Relaxed surfaces of Pd16S7 (I-43m)

Miller indices refer to the conventional cell with roughly a = 8.9 Å. A slab's termination, or an adsorbate's site, needn't be the most stable one. Unless it was free, the lattice is the bulk crystal's, which may come from another functional.

A (111) slab (48 Pd and 21 S atoms), relaxed in RPBE with the first 30 atoms held:
69
Lattice="12.9116 0 0 6.4558 11.1817 0 0 0 22.9351" pbc="T T F"
Pd 11.435 6.602 9.776
Pd 14.388 6.602 9.776
Pd 12.912 9.159 9.776
S 3.228 1.864 10.378
S 9.684 1.864 10.378
S 6.456 7.454 10.378
S 0 0 10.524
Pd 6.456 0.634 10.796
Pd 11.311 3.437 10.819
Pd 14.512 3.437 10.819
Pd 3.777 5.274 10.796
Pd 9.135 5.274 10.796
Pd 8.632 8.077 10.819
Pd 17.191 8.077 10.819
Pd 10.233 10.849 10.819
Pd 15.59 10.849 10.819
S 12.912 5.107 11.208
S 10.879 8.628 11.208
S 14.945 8.628 11.208
Pd 4.855 2.803 11.715
Pd 8.056 2.803 11.715
Pd 6.456 5.575 11.715
Pd 12.912 7.454 12.186
Pd 12.912 1.705 12.411
Pd 7.932 10.329 12.411
Pd 17.891 10.329 12.411
S 6.456 0 13.014
S 3.228 5.591 13.014
S 9.684 5.591 13.014
S 6.456 3.727 13.16
S 12.912 3.587 7.539
S 9.562 9.388 7.539
S 16.261 9.388 7.539
Pd 4.961 2.864 7.757
Pd 7.95 2.864 7.757
Pd 6.456 5.453 7.757
Pd 10.836 4.313 8.113
Pd 14.987 4.313 8.113
Pd 9.153 7.228 8.113
Pd 16.67 7.228 8.113
Pd 11.229 10.823 8.113
Pd 14.595 10.823 8.113
Pd 2.647 1.529 8.273
Pd 10.264 1.529 8.273
Pd 6.456 8.125 8.273
S 6.456 1.175 8.496
S 4.245 5.003 8.496
S 8.666 5.003 8.496
Pd 12.912 1.875 9.076
Pd 8.08 10.244 9.076
Pd 17.743 10.244 9.076
Pd 6.456 3.727 9.817
Pd 4.224 0.606 13.411
Pd 8.687 0.606 13.411
Pd 2.637 3.355 13.411
Pd 10.274 3.355 13.411
Pd 12.912 4.402 13.351
Pd 4.869 7.22 13.411
Pd 8.043 7.22 13.411
Pd 10.268 8.981 13.351
Pd 15.555 8.981 13.351
S 2.008 1.16 13.837
S 10.903 1.16 13.837
S 6.456 8.863 13.837
Pd 11.319 6.535 14.25
Pd 14.504 6.535 14.25
Pd 12.912 9.293 14.25
Pd 0 0 14.708
S 12.912 7.454 15.663

A (111) slab (48 Pd and 21 S atoms), relaxed in RPBE with the first 45 atoms held:
69
Lattice="12.9116 0 0 6.4558 11.1817 0 0 0 22.9351" pbc="T T F"
S 12.912 3.587 6.289
S 9.562 9.388 6.289
S 16.261 9.388 6.289
Pd 4.961 2.864 6.507
Pd 7.95 2.864 6.507
Pd 6.456 5.453 6.507
Pd 10.836 4.313 6.863
Pd 14.987 4.313 6.863
Pd 9.153 7.228 6.863
Pd 16.67 7.228 6.863
Pd 11.229 10.823 6.863
Pd 14.595 10.823 6.863
Pd 2.647 1.529 7.023
Pd 10.264 1.529 7.023
Pd 6.456 8.125 7.023
S 6.456 1.175 7.246
S 4.245 5.003 7.246
S 8.666 5.003 7.246
Pd 12.912 1.875 7.826
Pd 8.08 10.244 7.826
Pd 17.743 10.244 7.826
Pd 11.435 6.602 8.526
Pd 14.388 6.602 8.526
Pd 12.912 9.159 8.526
Pd 6.456 3.727 8.567
S 3.228 1.864 9.128
S 9.684 1.864 9.128
S 6.456 7.454 9.128
S 0 0 9.274
Pd 6.456 0.634 9.546
Pd 3.777 5.274 9.546
Pd 9.135 5.274 9.546
Pd 11.311 3.437 9.569
Pd 14.512 3.437 9.569
Pd 8.632 8.077 9.569
Pd 17.191 8.077 9.569
Pd 10.233 10.849 9.569
Pd 15.59 10.849 9.569
S 12.912 5.107 9.958
S 10.879 8.628 9.958
S 14.945 8.628 9.958
Pd 4.855 2.803 10.465
Pd 8.056 2.803 10.465
Pd 6.456 5.575 10.465
Pd 12.912 7.454 10.936
Pd 12.912 1.75 11.254
Pd 7.972 10.307 11.254
Pd 17.852 10.307 11.254
S 6.456 0.151 11.834
S 6.456 3.727 11.848
S 3.359 5.515 11.834
S 9.553 5.515 11.834
Pd 12.912 4.445 12.107
Pd 10.305 8.959 12.107
Pd 15.518 8.959 12.107
Pd 4.193 0.624 12.177
Pd 8.719 0.624 12.177
Pd 2.637 3.319 12.177
Pd 10.275 3.319 12.177
Pd 4.9 7.239 12.177
Pd 8.011 7.239 12.177
S 1.985 1.146 12.625
S 10.927 1.146 12.625
S 6.456 8.89 12.625
Pd 11.247 6.494 12.979
Pd 14.576 6.494 12.979
Pd 12.912 9.376 12.979
Pd 0 0 13.518
S 12.912 7.454 14.268

A (111) slab with H added as an adsorbate (1 H, 48 Pd and 21 S atoms), relaxed in RPBE with the first 40 atoms held:
70
Lattice="12.9116 0 0 6.4558 11.1817 0 0 0 22.9351" pbc="T T F"
S 12.912 7.454 6.022
Pd 0 0 6.977
Pd 11.319 6.535 7.435
Pd 14.504 6.535 7.435
Pd 12.912 9.293 7.435
S 2.008 1.16 7.848
S 10.903 1.16 7.848
S 6.456 8.863 7.848
Pd 4.224 0.606 8.274
Pd 8.687 0.606 8.274
Pd 2.637 3.355 8.274
Pd 10.274 3.355 8.274
Pd 12.912 4.402 8.334
Pd 4.869 7.22 8.274
Pd 8.043 7.22 8.274
Pd 10.268 8.981 8.334
Pd 15.555 8.981 8.334
S 6.456 3.727 8.526
S 6.456 0 8.671
S 3.228 5.591 8.671
S 9.684 5.591 8.671
Pd 12.912 1.705 9.274
Pd 7.932 10.329 9.274
Pd 17.891 10.329 9.274
Pd 12.912 7.454 9.499
Pd 4.855 2.803 9.97
Pd 8.056 2.803 9.97
Pd 6.456 5.575 9.97
S 12.912 5.107 10.477
S 10.879 8.628 10.477
S 14.945 8.628 10.477
Pd 6.456 0.634 10.889
Pd 11.311 3.437 10.867
Pd 14.512 3.437 10.867
Pd 3.777 5.274 10.889
Pd 9.135 5.274 10.889
Pd 8.632 8.077 10.867
Pd 17.191 8.077 10.867
Pd 10.233 10.849 10.867
Pd 15.59 10.849 10.867
S 12.9 0.007 11.217
S 3.221 1.86 11.217
S 9.696 1.857 11.215
S 6.455 7.462 11.217
Pd 11.415 6.576 11.816
Pd 14.379 6.607 11.824
Pd 12.924 9.19 11.816
Pd 6.308 3.813 11.892
Pd 12.953 1.899 12.625
Pd 8.074 10.247 12.638
Pd 17.744 10.196 12.625
S 6.568 1.028 13.209
S 4.556 4.824 13.172
S 8.849 4.98 13.209
Pd 10.306 1.505 13.32
Pd 2.682 1.59 13.349
Pd 6.42 8.064 13.349
Pd 15.166 4.41 13.535
H 14.979 6.261 13.495
Pd 16.676 7.024 13.535
Pd 11.007 4.27 13.574
Pd 9.169 7.233 13.569
Pd 14.717 10.696 13.574
Pd 11.232 10.806 13.569
Pd 8.008 2.831 13.729
Pd 5.078 2.67 14.024
Pd 6.683 5.449 14.024
S 13.113 3.592 14.171
S 16.358 9.211 14.171
S 9.577 9.38 14.151

A (111) slab with H added as an adsorbate (1 H, 48 Pd and 21 S atoms), relaxed in RPBE with the first 40 atoms held:
70
Lattice="12.9116 0 0 6.4558 11.1817 0 0 0 22.9351" pbc="T T F"
S 12.912 7.454 6.022
Pd 0 0 6.977
Pd 11.319 6.535 7.435
Pd 14.504 6.535 7.435
Pd 12.912 9.293 7.435
S 2.008 1.16 7.848
S 10.903 1.16 7.848
S 6.456 8.863 7.848
Pd 4.224 0.606 8.274
Pd 8.687 0.606 8.274
Pd 2.637 3.355 8.274
Pd 10.274 3.355 8.274
Pd 12.912 4.402 8.334
Pd 4.869 7.22 8.274
Pd 8.043 7.22 8.274
Pd 10.268 8.981 8.334
Pd 15.555 8.981 8.334
S 6.456 3.727 8.526
S 6.456 0 8.671
S 3.228 5.591 8.671
S 9.684 5.591 8.671
Pd 12.912 1.705 9.274
Pd 7.932 10.329 9.274
Pd 17.891 10.329 9.274
Pd 12.912 7.454 9.499
Pd 4.855 2.803 9.97
Pd 8.056 2.803 9.97
Pd 6.456 5.575 9.97
S 12.912 5.107 10.477
S 10.879 8.628 10.477
S 14.945 8.628 10.477
Pd 6.456 0.634 10.889
Pd 11.311 3.437 10.867
Pd 14.512 3.437 10.867
Pd 3.777 5.274 10.889
Pd 9.135 5.274 10.889
Pd 8.632 8.077 10.867
Pd 17.191 8.077 10.867
Pd 10.233 10.849 10.867
Pd 15.59 10.849 10.867
S 3.216 1.857 11.202
S 9.695 1.857 11.202
S 6.456 7.468 11.202
S 0 0 11.308
Pd 6.456 3.727 11.9
Pd 11.431 6.6 11.896
Pd 14.392 6.6 11.896
Pd 12.912 9.164 11.896
H 12.912 7.454 12.579
Pd 12.912 1.932 12.666
Pd 8.129 10.216 12.666
Pd 17.694 10.216 12.666
S 6.456 1.222 13.175
S 4.286 4.98 13.175
S 8.626 4.98 13.175
Pd 2.669 1.541 13.323
Pd 10.242 1.541 13.323
Pd 6.456 8.099 13.323
Pd 10.801 4.326 13.578
Pd 15.022 4.326 13.578
Pd 9.147 7.191 13.578
Pd 16.676 7.191 13.578
Pd 11.257 10.846 13.578
Pd 14.566 10.846 13.578
Pd 4.952 2.859 13.991
Pd 7.96 2.859 13.991
Pd 6.456 5.464 13.991
S 12.912 3.694 14.143
S 9.655 9.335 14.143
S 16.168 9.335 14.143

A (111) slab with H added as an adsorbate (1 H, 48 Pd and 21 S atoms), relaxed in RPBE with the first 40 atoms held:
70
Lattice="12.9116 0 0 6.4558 11.1817 0 0 0 22.9351" pbc="T T F"
S 12.912 7.454 6.022
Pd 0 0 6.977
Pd 11.319 6.535 7.435
Pd 14.504 6.535 7.435
Pd 12.912 9.293 7.435
S 2.008 1.16 7.848
S 10.903 1.16 7.848
S 6.456 8.863 7.848
Pd 4.224 0.606 8.274
Pd 8.687 0.606 8.274
Pd 2.637 3.355 8.274
Pd 10.274 3.355 8.274
Pd 12.912 4.402 8.334
Pd 4.869 7.22 8.274
Pd 8.043 7.22 8.274
Pd 10.268 8.981 8.334
Pd 15.555 8.981 8.334
S 6.456 3.727 8.526
S 6.456 0 8.671
S 3.228 5.591 8.671
S 9.684 5.591 8.671
Pd 12.912 1.705 9.274
Pd 7.932 10.329 9.274
Pd 17.891 10.329 9.274
Pd 12.912 7.454 9.499
Pd 4.855 2.803 9.97
Pd 8.056 2.803 9.97
Pd 6.456 5.575 9.97
S 12.912 5.107 10.477
S 10.879 8.628 10.477
S 14.945 8.628 10.477
Pd 6.456 0.634 10.889
Pd 11.311 3.437 10.867
Pd 14.512 3.437 10.867
Pd 3.777 5.274 10.889
Pd 9.135 5.274 10.889
Pd 8.632 8.077 10.867
Pd 17.191 8.077 10.867
Pd 10.233 10.849 10.867
Pd 15.59 10.849 10.867
S 3.217 1.854 11.2
S 9.695 1.854 11.2
S 6.456 7.468 11.202
S 12.912 0.03 11.312
Pd 11.411 6.597 11.793
Pd 14.412 6.597 11.793
Pd 12.912 9.176 11.819
Pd 6.456 3.806 11.921
Pd 12.912 1.908 12.684
Pd 8.106 10.208 12.671
Pd 17.717 10.208 12.671
S 4.37 4.882 13.138
S 8.542 4.882 13.138
S 6.456 1.062 13.203
Pd 2.68 1.539 13.323
Pd 10.232 1.539 13.323
Pd 6.456 8.055 13.334
Pd 9.135 7.079 13.549
Pd 16.688 7.079 13.549
Pd 10.699 4.348 13.586
Pd 15.124 4.348 13.586
Pd 11.207 10.745 13.564
Pd 14.616 10.745 13.564
Pd 5.002 2.768 13.98
Pd 7.909 2.768 13.98
Pd 6.456 5.42 14.13
S 9.607 9.228 14.118
S 16.216 9.228 14.118
S 12.912 3.766 14.161
H 12.912 3.245 15.419

A (111) slab with H added as an adsorbate (1 H, 48 Pd and 21 S atoms), relaxed in RPBE with the first 45 atoms held:
70
Lattice="12.9116 0 0 6.4558 11.1817 0 0 0 22.9351" pbc="T T F"
S 12.912 3.587 6.289
S 9.562 9.388 6.289
S 16.261 9.388 6.289
Pd 4.961 2.864 6.507
Pd 7.95 2.864 6.507
Pd 6.456 5.453 6.507
Pd 10.836 4.313 6.863
Pd 14.987 4.313 6.863
Pd 9.153 7.228 6.863
Pd 16.67 7.228 6.863
Pd 11.229 10.823 6.863
Pd 14.595 10.823 6.863
Pd 2.647 1.529 7.023
Pd 10.264 1.529 7.023
Pd 6.456 8.125 7.023
S 6.456 1.175 7.246
S 4.245 5.003 7.246
S 8.666 5.003 7.246
Pd 12.912 1.875 7.826
Pd 8.08 10.244 7.826
Pd 17.743 10.244 7.826
Pd 11.435 6.602 8.526
Pd 14.388 6.602 8.526
Pd 12.912 9.159 8.526
Pd 6.456 3.727 8.567
S 3.228 1.864 9.128
S 9.684 1.864 9.128
S 6.456 7.454 9.128
S 0 0 9.274
Pd 6.456 0.634 9.546
Pd 3.777 5.274 9.546
Pd 9.135 5.274 9.546
Pd 11.311 3.437 9.569
Pd 14.512 3.437 9.569
Pd 8.632 8.077 9.569
Pd 17.191 8.077 9.569
Pd 10.233 10.849 9.569
Pd 15.59 10.849 9.569
S 12.912 5.107 9.958
S 10.879 8.628 9.958
S 14.945 8.628 9.958
Pd 4.855 2.803 10.465
Pd 8.056 2.803 10.465
Pd 6.456 5.575 10.465
Pd 12.912 7.454 10.936
Pd 12.818 1.535 10.958
Pd 17.961 10.237 11.554
S 6.554 0.128 11.808
S 6.459 3.733 11.85
S 3.332 5.532 11.8
S 9.652 5.45 11.801
Pd 8.091 7.143 12.147
Pd 15.503 8.949 12.11
Pd 10.252 8.957 12.095
Pd 4.325 0.582 12.19
Pd 8.787 0.63 12.195
Pd 10.311 3.257 12.186
Pd 13.005 4.265 12.165
Pd 4.891 7.245 12.175
Pd 2.805 3.336 12.362
Pd 8.022 10.616 12.479
S 11.043 1.116 12.633
S 6.584 8.778 12.656
Pd 11.318 6.456 12.945
Pd 14.553 6.484 12.962
Pd 12.892 9.365 12.963
S 2.571 1.316 13.524
Pd 13.215 1.806 13.577
H 13.116 3.563 13.702
S 12.914 7.461 14.282

A (111) slab (48 Pd and 21 S atoms), relaxed in RPBE with the first 45 atoms held:
69
Lattice="12.9116 0 0 6.4558 11.1817 0 0 0 22.9351" pbc="T T F"
S 12.912 3.587 6.289
S 9.562 9.388 6.289
S 16.261 9.388 6.289
Pd 4.961 2.864 6.507
Pd 7.95 2.864 6.507
Pd 6.456 5.453 6.507
Pd 10.836 4.313 6.863
Pd 14.987 4.313 6.863
Pd 9.153 7.228 6.863
Pd 16.67 7.228 6.863
Pd 11.229 10.823 6.863
Pd 14.595 10.823 6.863
Pd 2.647 1.529 7.023
Pd 10.264 1.529 7.023
Pd 6.456 8.125 7.023
S 6.456 1.175 7.246
S 4.245 5.003 7.246
S 8.666 5.003 7.246
Pd 12.912 1.875 7.826
Pd 8.08 10.244 7.826
Pd 17.743 10.244 7.826
Pd 11.435 6.602 8.526
Pd 14.388 6.602 8.526
Pd 12.912 9.159 8.526
Pd 6.456 3.727 8.567
S 3.228 1.864 9.128
S 9.684 1.864 9.128
S 6.456 7.454 9.128
S 0 0 9.274
Pd 6.456 0.634 9.546
Pd 3.777 5.274 9.546
Pd 9.135 5.274 9.546
Pd 11.311 3.437 9.569
Pd 14.512 3.437 9.569
Pd 8.632 8.077 9.569
Pd 17.191 8.077 9.569
Pd 10.233 10.849 9.569
Pd 15.59 10.849 9.569
S 12.912 5.107 9.958
S 10.879 8.628 9.958
S 14.945 8.628 9.958
Pd 4.855 2.803 10.465
Pd 8.056 2.803 10.465
Pd 6.456 5.575 10.465
Pd 12.912 7.454 10.936
Pd 12.831 1.523 10.973
Pd 17.925 10.269 11.673
S 6.606 0.14 11.816
S 6.461 3.732 11.847
S 3.39 5.546 11.806
S 9.609 5.492 11.805
Pd 12.946 4.274 12.065
Pd 8.067 7.198 12.144
Pd 15.49 8.909 12.118
Pd 10.279 8.959 12.1
Pd 4.367 0.582 12.196
Pd 8.856 0.621 12.206
Pd 10.27 3.309 12.198
Pd 4.931 7.289 12.173
Pd 2.717 3.392 12.397
Pd 8.081 10.634 12.381
S 11.104 1.218 12.664
S 6.591 8.846 12.706
Pd 14.557 6.418 12.95
Pd 11.303 6.458 12.939
Pd 12.915 9.37 12.971
S 2.596 1.328 13.491
Pd 13.276 1.899 13.544
S 12.929 7.437 14.249

A (111) slab (48 Pd and 21 S atoms), relaxed in RPBE with the first 40 atoms held:
69
Lattice="12.9116 0 0 6.4558 11.1817 0 0 0 22.9351" pbc="T T F"
S 12.912 7.454 6.022
Pd 0 0 6.977
Pd 11.319 6.535 7.435
Pd 14.504 6.535 7.435
Pd 12.912 9.293 7.435
S 2.008 1.16 7.848
S 10.903 1.16 7.848
S 6.456 8.863 7.848
Pd 4.224 0.606 8.274
Pd 8.687 0.606 8.274
Pd 2.637 3.355 8.274
Pd 10.274 3.355 8.274
Pd 12.912 4.402 8.334
Pd 4.869 7.22 8.274
Pd 8.043 7.22 8.274
Pd 10.268 8.981 8.334
Pd 15.555 8.981 8.334
S 6.456 3.727 8.526
S 6.456 0 8.671
S 3.228 5.591 8.671
S 9.684 5.591 8.671
Pd 12.912 1.705 9.274
Pd 7.932 10.329 9.274
Pd 17.891 10.329 9.274
Pd 12.912 7.454 9.499
Pd 4.855 2.803 9.97
Pd 8.056 2.803 9.97
Pd 6.456 5.575 9.97
S 12.912 5.107 10.477
S 10.879 8.628 10.477
S 14.945 8.628 10.477
Pd 6.456 0.634 10.889
Pd 11.311 3.437 10.867
Pd 14.512 3.437 10.867
Pd 3.777 5.274 10.889
Pd 9.135 5.274 10.889
Pd 8.632 8.077 10.867
Pd 17.191 8.077 10.867
Pd 10.233 10.849 10.867
Pd 15.59 10.849 10.867
S 3.213 1.854 11.2
S 9.701 1.854 11.205
S 6.457 7.472 11.2
S 12.895 0.009 11.339
Pd 11.423 6.585 11.813
Pd 14.408 6.59 11.809
Pd 12.92 9.178 11.813
Pd 6.299 3.818 11.911
Pd 12.947 1.956 12.677
Pd 8.125 10.218 12.669
Pd 17.691 10.173 12.677
S 4.482 4.867 13.139
S 6.518 1.108 13.194
S 8.755 4.982 13.194
Pd 2.694 1.531 13.327
Pd 10.285 1.516 13.315
Pd 6.477 8.083 13.327
Pd 15.167 4.344 13.529
Pd 16.733 7.056 13.529
Pd 10.924 4.321 13.566
Pd 9.195 7.201 13.58
Pd 14.632 10.742 13.566
Pd 11.273 10.8 13.58
Pd 7.991 2.841 13.785
Pd 5.032 2.728 14.05
S 13.057 3.749 14.118
Pd 6.609 5.46 14.05
S 16.193 9.181 14.118
S 9.644 9.341 14.16

A (111) slab with S added as an adsorbate (48 Pd and 22 S atoms), relaxed in RPBE with the first 40 atoms held:
70
Lattice="12.9116 0 0 6.4558 11.1817 0 0 0 22.9351" pbc="T T F"
S 12.912 7.454 6.022
Pd 0 0 6.977
Pd 11.319 6.535 7.435
Pd 14.504 6.535 7.435
Pd 12.912 9.293 7.435
S 2.008 1.16 7.848
S 10.903 1.16 7.848
S 6.456 8.863 7.848
Pd 4.224 0.606 8.274
Pd 8.687 0.606 8.274
Pd 2.637 3.355 8.274
Pd 10.274 3.355 8.274
Pd 12.912 4.402 8.334
Pd 4.869 7.22 8.274
Pd 8.043 7.22 8.274
Pd 10.268 8.981 8.334
Pd 15.555 8.981 8.334
S 6.456 3.727 8.526
S 6.456 0 8.671
S 3.228 5.591 8.671
S 9.684 5.591 8.671
Pd 12.912 1.705 9.274
Pd 7.932 10.329 9.274
Pd 17.891 10.329 9.274
Pd 12.912 7.454 9.499
Pd 4.855 2.803 9.97
Pd 8.056 2.803 9.97
Pd 6.456 5.575 9.97
S 12.912 5.107 10.477
S 10.879 8.628 10.477
S 14.945 8.628 10.477
Pd 6.456 0.634 10.889
Pd 11.311 3.437 10.867
Pd 14.512 3.437 10.867
Pd 3.777 5.274 10.889
Pd 9.135 5.274 10.889
Pd 8.632 8.077 10.867
Pd 17.191 8.077 10.867
Pd 10.233 10.849 10.867
Pd 15.59 10.849 10.867
S 0 0 11.214
S 3.22 1.859 11.21
S 9.691 1.859 11.21
S 6.456 7.463 11.21
Pd 6.456 3.727 11.869
Pd 11.398 6.58 12.072
Pd 14.425 6.58 12.072
Pd 12.912 9.203 12.072
Pd 12.912 1.888 12.636
Pd 8.091 10.238 12.636
Pd 17.732 10.238 12.636
S 6.456 1.163 13.206
S 4.235 5.01 13.206
S 8.677 5.01 13.206
Pd 2.666 1.539 13.331
Pd 10.245 1.539 13.331
Pd 6.456 8.103 13.331
Pd 10.839 4.275 13.604
Pd 14.984 4.275 13.604
Pd 9.122 7.249 13.604
Pd 16.701 7.249 13.604
S 12.912 7.454 13.557
Pd 11.195 10.839 13.604
Pd 14.628 10.839 13.604
Pd 4.963 2.865 13.937
Pd 7.949 2.865 13.937
Pd 6.456 5.451 13.937
S 12.912 3.542 14.217
S 9.523 9.411 14.217
S 16.3 9.411 14.217

A (111) slab with S added as an adsorbate (48 Pd and 22 S atoms), relaxed in RPBE with the first 40 atoms held:
70
Lattice="12.9116 0 0 6.4558 11.1817 0 0 0 22.9351" pbc="T T F"
S 12.912 7.454 6.022
Pd 0 0 6.977
Pd 11.319 6.535 7.435
Pd 14.504 6.535 7.435
Pd 12.912 9.293 7.435
S 2.008 1.16 7.848
S 10.903 1.16 7.848
S 6.456 8.863 7.848
Pd 4.224 0.606 8.274
Pd 8.687 0.606 8.274
Pd 2.637 3.355 8.274
Pd 10.274 3.355 8.274
Pd 12.912 4.402 8.334
Pd 4.869 7.22 8.274
Pd 8.043 7.22 8.274
Pd 10.268 8.981 8.334
Pd 15.555 8.981 8.334
S 6.456 3.727 8.526
S 6.456 0 8.671
S 3.228 5.591 8.671
S 9.684 5.591 8.671
Pd 12.912 1.705 9.274
Pd 7.932 10.329 9.274
Pd 17.891 10.329 9.274
Pd 12.912 7.454 9.499
Pd 4.855 2.803 9.97
Pd 8.056 2.803 9.97
Pd 6.456 5.575 9.97
S 12.912 5.107 10.477
S 10.879 8.628 10.477
S 14.945 8.628 10.477
Pd 6.456 0.634 10.889
Pd 11.311 3.437 10.867
Pd 14.512 3.437 10.867
Pd 3.777 5.274 10.889
Pd 9.135 5.274 10.889
Pd 8.632 8.077 10.867
Pd 17.191 8.077 10.867
Pd 10.233 10.849 10.867
Pd 15.59 10.849 10.867
S 12.903 0.005 11.088
S 9.692 1.859 11.219
S 3.24 1.867 11.27
S 6.459 7.442 11.27
Pd 11.382 6.576 11.83
Pd 14.273 6.669 11.828
Pd 12.907 9.218 11.83
Pd 6.362 3.782 11.856
Pd 12.918 1.834 12.526
Pd 17.782 10.26 12.526
Pd 8.012 10.283 12.59
S 6.686 0.896 13.249
S 4.644 4.774 13.196
S 9.023 4.944 13.249
Pd 10.268 1.526 13.336
Pd 2.598 1.724 13.413
Pd 6.262 8.07 13.413
Pd 11.189 4.166 13.601
Pd 9.135 7.254 13.557
Pd 14.898 10.591 13.601
Pd 11.196 10.826 13.557
Pd 7.981 2.847 13.736
Pd 15.147 4.463 13.704
Pd 16.62 7.014 13.704
Pd 5.092 2.58 13.911
Pd 6.767 5.482 13.911
S 14.407 6.591 14.111
S 9.51 9.418 14.102
S 13.258 3.233 14.323
S 16.741 9.265 14.323

A (111) slab with S added as an adsorbate (48 Pd and 22 S atoms), relaxed in RPBE with the first 45 atoms held:
70
Lattice="12.9116 0 0 6.4558 11.1817 0 0 0 22.9351" pbc="T T F"
S 12.912 3.587 6.289
S 9.562 9.388 6.289
S 16.261 9.388 6.289
Pd 4.961 2.864 6.507
Pd 7.95 2.864 6.507
Pd 6.456 5.453 6.507
Pd 10.836 4.313 6.863
Pd 14.987 4.313 6.863
Pd 9.153 7.228 6.863
Pd 16.67 7.228 6.863
Pd 11.229 10.823 6.863
Pd 14.595 10.823 6.863
Pd 2.647 1.529 7.023
Pd 10.264 1.529 7.023
Pd 6.456 8.125 7.023
S 6.456 1.175 7.246
S 4.245 5.003 7.246
S 8.666 5.003 7.246
Pd 12.912 1.875 7.826
Pd 8.08 10.244 7.826
Pd 17.743 10.244 7.826
Pd 11.435 6.602 8.526
Pd 14.388 6.602 8.526
Pd 12.912 9.159 8.526
Pd 6.456 3.727 8.567
S 3.228 1.864 9.128
S 9.684 1.864 9.128
S 6.456 7.454 9.128
S 0 0 9.274
Pd 6.456 0.634 9.546
Pd 3.777 5.274 9.546
Pd 9.135 5.274 9.546
Pd 11.311 3.437 9.569
Pd 14.512 3.437 9.569
Pd 8.632 8.077 9.569
Pd 17.191 8.077 9.569
Pd 10.233 10.849 9.569
Pd 15.59 10.849 9.569
S 12.912 5.107 9.958
S 10.879 8.628 9.958
S 14.945 8.628 9.958
Pd 4.855 2.803 10.465
Pd 8.056 2.803 10.465
Pd 6.456 5.575 10.465
Pd 12.912 7.454 10.936
Pd 7.852 10.459 10.957
Pd 12.771 1.667 11.286
S 6.401 0.13 11.822
S 3.331 5.508 11.807
S 9.6 5.534 11.796
S 6.458 3.722 11.85
Pd 12.915 4.411 12.097
Pd 15.586 8.997 12.091
Pd 8.652 0.606 12.165
Pd 2.653 3.33 12.184
Pd 10.273 3.328 12.189
Pd 4.864 7.186 12.184
Pd 10.302 9.003 12.191
Pd 4.141 0.693 12.258
Pd 8.002 7.134 12.332
S 1.841 1.172 12.531
Pd 18.137 10.133 12.494
S 10.828 1.112 12.638
Pd 11.281 6.498 12.972
Pd 14.569 6.505 12.952
Pd 12.954 9.345 12.977
S 6.382 8.318 13.537
Pd 7.839 10.131 13.604
S 10.11 10.276 14.064
S 12.943 7.437 14.293

A (111) slab (48 Pd and 21 S atoms), relaxed in RPBE with the first 40 atoms held:
69
Lattice="12.9116 0 0 6.4558 11.1817 0 0 0 22.9351" pbc="T T F"
S 12.912 7.454 6.022
Pd 0 0 6.977
Pd 11.319 6.535 7.435
Pd 14.504 6.535 7.435
Pd 12.912 9.293 7.435
S 2.008 1.16 7.848
S 10.903 1.16 7.848
S 6.456 8.863 7.848
Pd 4.224 0.606 8.274
Pd 8.687 0.606 8.274
Pd 2.637 3.355 8.274
Pd 10.274 3.355 8.274
Pd 12.912 4.402 8.334
Pd 4.869 7.22 8.274
Pd 8.043 7.22 8.274
Pd 10.268 8.981 8.334
Pd 15.555 8.981 8.334
S 6.456 3.727 8.526
S 6.456 0 8.671
S 3.228 5.591 8.671
S 9.684 5.591 8.671
Pd 12.912 1.705 9.274
Pd 7.932 10.329 9.274
Pd 17.891 10.329 9.274
Pd 12.912 7.454 9.499
Pd 4.855 2.803 9.97
Pd 8.056 2.803 9.97
Pd 6.456 5.575 9.97
S 12.912 5.107 10.477
S 10.879 8.628 10.477
S 14.945 8.628 10.477
Pd 6.456 0.634 10.889
Pd 11.311 3.437 10.867
Pd 14.512 3.437 10.867
Pd 3.777 5.274 10.889
Pd 9.135 5.274 10.889
Pd 8.632 8.077 10.867
Pd 17.191 8.077 10.867
Pd 10.233 10.849 10.867
Pd 15.59 10.849 10.867
S 3.214 1.855 11.198
S 9.698 1.855 11.198
S 6.456 7.471 11.198
S 0 0 11.354
Pd 11.414 6.59 11.807
Pd 14.409 6.59 11.807
Pd 12.912 9.184 11.807
Pd 6.456 3.727 11.899
Pd 12.912 1.953 12.685
Pd 8.147 10.205 12.685
Pd 17.676 10.205 12.685
S 6.456 1.234 13.167
S 4.297 4.974 13.167
S 8.615 4.974 13.167
Pd 2.667 1.54 13.318
Pd 10.244 1.54 13.318
Pd 6.456 8.102 13.318
Pd 10.795 4.347 13.564
Pd 15.028 4.347 13.564
Pd 9.162 7.175 13.564
Pd 16.661 7.175 13.564
Pd 11.279 10.841 13.564
Pd 14.544 10.841 13.564
Pd 4.945 2.855 13.982
Pd 7.966 2.855 13.982
Pd 6.456 5.471 13.982
S 12.912 3.75 14.122
S 9.703 9.307 14.122
S 16.12 9.307 14.122
